Relaxed structures from a DFT study of the aqueous half-reaction [MoO3F2(H2O)]²⁻ + e⁻ ⇌ [MoO2F2(OH)2]³⁻

They can include metastable forms and fragments. Learned potentials proposed many of the starting structures.

A dissolved species (2 F, 2 H, 1 Mo and 4 O atoms, charge -3, doublet), relaxed in B3LYP-D4 in a continuum of water:
9
pbc="F F F"
Mo -0.276 0.448 0.33
F 0.334 -1.516 1.01
F -2.188 -0.123 0.91
O 1.681 0.799 -0.2
O 0.07 1.002 2.003
O -0.445 -0.855 -1.388
O -0.937 1.742 -0.677
H 1.918 0.218 -0.938
H -0.157 -1.715 -1.05

A dissolved species (2 F, 1 Mo and 3 O atoms, charge -3, doublet), relaxed in B3LYP-D4 in a continuum of water:
6
pbc="F F F"
Mo -0.032 -0.008 0.046
F 1.629 0.305 1.244
F -1.688 -0.318 -1.161
O -0.771 1.51 0.673
O -0.17 -1.69 0.669
O 1.031 0.201 -1.472

A dissolved species (2 F, 2 H, 1 Mo and 4 O atoms, charge -3, doublet), relaxed in B3LYP-D4 in a continuum of water:
9
pbc="F F F"
Mo 0.089 -0.236 -0.303
F -0.479 1.776 0.156
F -0.099 -0.23 1.828
O 0.36 -1.993 -0.194
O -1.968 -0.555 -0.476
O 2.083 0.244 0.084
O 0.277 0.291 -1.993
H -2.415 0.228 -0.124
H 2.153 0.475 1.022

A dissolved species (2 F, 2 H, 1 Mo and 4 O atoms, charge -3, doublet), relaxed in B3LYP-D4 in a continuum of water:
9
pbc="F F F"
Mo 0.16 0.124 0.082
F -0.969 -0.57 -1.592
F -1.101 -1.397 0.92
O 1.505 -1.381 -0.425
O 1.014 1.261 -1.036
O -1.404 1.463 0.345
O 0.817 0.357 1.698
H 1.097 -2.241 -0.245
H -1.119 2.384 0.254

A dissolved species (2 F, 1 Mo and 3 O atoms, charge -3, doublet), relaxed in B3LYP-D4 in a continuum of water:
6
pbc="F F F"
Mo -0.024 -0.032 -0.034
F 1.21 0.665 -1.544
F -1.252 -0.72 1.484
O -0.899 -1.045 -1.21
O 1.453 -0.569 0.922
O -0.489 1.703 0.383

A dissolved species with 12 outer waters (2 F, 26 H, 1 Mo and 16 O atoms, charge -3, doublet), relaxed in B3LYP-D4 in a continuum of water:
45
pbc="F F F"
Mo -1.141 1.422 2.415
F -0.725 -0.7 2.269
F -2.629 0.805 3.755
O 0.38 1.741 1.105
O 0.057 1.427 3.785
O -2.388 0.722 0.803
O -1.891 2.986 2.246
H 0.2 1.459 0.187
H -2.045 -0.129 0.492
O -2.859 2.307 5.937
H -1.938 2.645 6.001
H -2.826 1.733 5.133
O -0.793 -2.84 -3.483
H -1.521 -3.148 -4.043
H -0.231 -2.267 -4.057
O 0.984 -1.246 -4.876
H 0.588 -0.5 -5.354
H 1.482 -1.738 -5.549
O -0.943 -1.569 -0.984
H -1.044 -2.004 -1.858
H -0.044 -1.848 -0.704
O 1.669 -1.728 2.012
H 0.768 -1.325 2.111
H 1.731 -1.962 1.063
O 1.458 4.148 1.178
H 1.065 3.223 1.135
H 2.305 4.077 0.715
O 1.788 -2.334 -0.721
H 1.611 -3.157 -1.234
H 2.074 -1.667 -1.384
O -2.447 2.285 -1.319
H -1.576 2.069 -1.698
H -2.463 1.702 -0.494
O -0.157 3.089 5.792
H -0.039 2.443 5.021
H 0.391 2.732 6.505
O 0.063 0.93 -1.667
H -0.384 0.08 -1.442
H 0.937 0.643 -2.003
O 2.353 -0.383 -2.632
H 1.977 -0.681 -3.493
H 3.243 -0.053 -2.826
O 0.993 -4.524 -2.222
H 0.332 -4.014 -2.747
H 1.633 -4.851 -2.872

A dissolved species with 12 outer waters (2 F, 26 H, 1 Mo and 16 O atoms, charge -3, doublet), relaxed in B3LYP-D4 in a continuum of water:
45
pbc="F F F"
Mo 0.171 -0.834 -0.084
F 0.513 -2.844 0.584
F -1.831 -1.204 0.205
O 2.184 -0.568 -0.434
O 0.398 -0.384 1.602
O 0.081 -2.041 -1.829
O -0.256 0.589 -1.124
H 2.439 -0.86 -1.326
H 0.224 -2.959 -1.556
O 2.096 -1.201 -3.408
H 1.865 -0.248 -3.46
H 1.336 -1.582 -2.888
O -3.169 0.909 3.506
H -4.023 0.57 3.813
H -3.248 0.939 2.516
O -2.579 0.866 -2.447
H -3.243 0.895 -1.741
H -1.718 0.769 -1.955
O 1.173 1.473 -3.189
H 0.524 1.669 -3.88
H 0.629 1.17 -2.406
O 0.762 2.301 2.118
H 0.079 2.648 1.504
H 0.645 1.325 2.036
O 3.975 -1.151 1.442
H 3.313 -0.926 0.724
H 3.99 -0.37 2.015
O 2.828 2.03 0.141
H 2.617 1.099 -0.125
H 2.17 2.219 0.843
O -2.049 -1.735 -3.453
H -1.262 -1.89 -2.862
H -2.365 -0.85 -3.172
O -1.177 2.749 0.148
H -0.781 1.999 -0.379
H -1.257 3.492 -0.469
O -1.06 -0.929 3.864
H -0.513 -0.769 3.06
H -1.811 -0.303 3.77
O 2.358 -3.23 2.439
H 1.635 -3.118 1.773
H 2.99 -2.518 2.196
O -3.258 0.966 0.781
H -2.759 0.145 0.55
H -2.632 1.69 0.559
